Li6YLuBi4 (C2/m)

Li6YLuBi4 was built from Li3YAs2 (P-3m1; itself a constructed crystal) by replacing 50% of the Y by Lu in an ordered pattern, then replacing As by Bi.

How was it computed?
r2SCAN: meta-GGA DFT, gave the structure
HISS: hybrid DFT, relaxed for itself
PBEsol: plane-wave DFT, relaxed for itself
PET-OMAD-S: machine-learned potential, relaxed for itself

Computing times, on virtual CPUs of a shared AMD EPYC server
Method | k-points | One run
r2SCAN | 6×4×6 | 1.9 min on 1 CPU
PBEsol | 6×4×6 | 74 s on 1 CPU
r2SCAN+D3(BJ) | 6×4×6 | 76 s on 1 CPU
HSE06 | 4×2×4 | 89 s on 2 CPUs
HISS | 4×2×4 | 1.7 min on 2 CPUs
PET-OMAD-S | n/a | under 1 s on 1 CPU
One run is the wall time to compute the 12-atom cell from scratch, at fixed geometry with those k-points, plus any analysis of its bands, orbitals and charges, which differs between methods. Semilocal runs correct the energies, forces and stresses of HSE06 and HISS for a coarse k-mesh, and a single run's time leaves them out.

Spin-orbit coupling is left out of the properties listed below, though the crystal holds Bi. HISS is a doubly range-separated hybrid on PBE, with exact exchange only at middle range.

Where are the atoms?
The crystal is monoclinic, C2/m (No. 12), with a = 16.592 Å, b = 4.620 Å, c = 7.993 Å, β = 118.8°. Its sites are Li 4i (0.2480, 0, 0.249), 4i (0.8245, 0, 0.159), 4i (0.3240, 0, 0.657); Bi 4i (0.1226, 0, 0.453), 4i (0.3779, 0, 0.042); Lu 2a (0, 0, 0); Y 2d (0, 1/2, 1/2).

What does the calculation predict?
Band gap (eV): r2SCAN gives 0.00, HISS gives 0.31, PBEsol gives 0.00
Formation energy (eV/atom): r2SCAN gives −0.776, PBEsol gives −0.680, PET-OMAD-S gives −0.664
Volume per atom (Å³): r2SCAN gives 22.38, HISS gives 22.27, PBEsol gives 21.70, PET-OMAD-S gives 21.89
Bulk modulus (GPa): PBEsol gives 42, PET-OMAD-S gives 38
Harmonic-mean hole mass (m_e): HISS gives 0.17
Shear modulus (GPa): PBEsol gives 30, PET-OMAD-S gives 22
Debye temperature from elasticity (K): PBEsol gives 240, PET-OMAD-S gives 206

It has no band gap in r2SCAN.

What is known of its stability?
At 0 K, r2SCAN finds no imaginary vibration at the zone centre.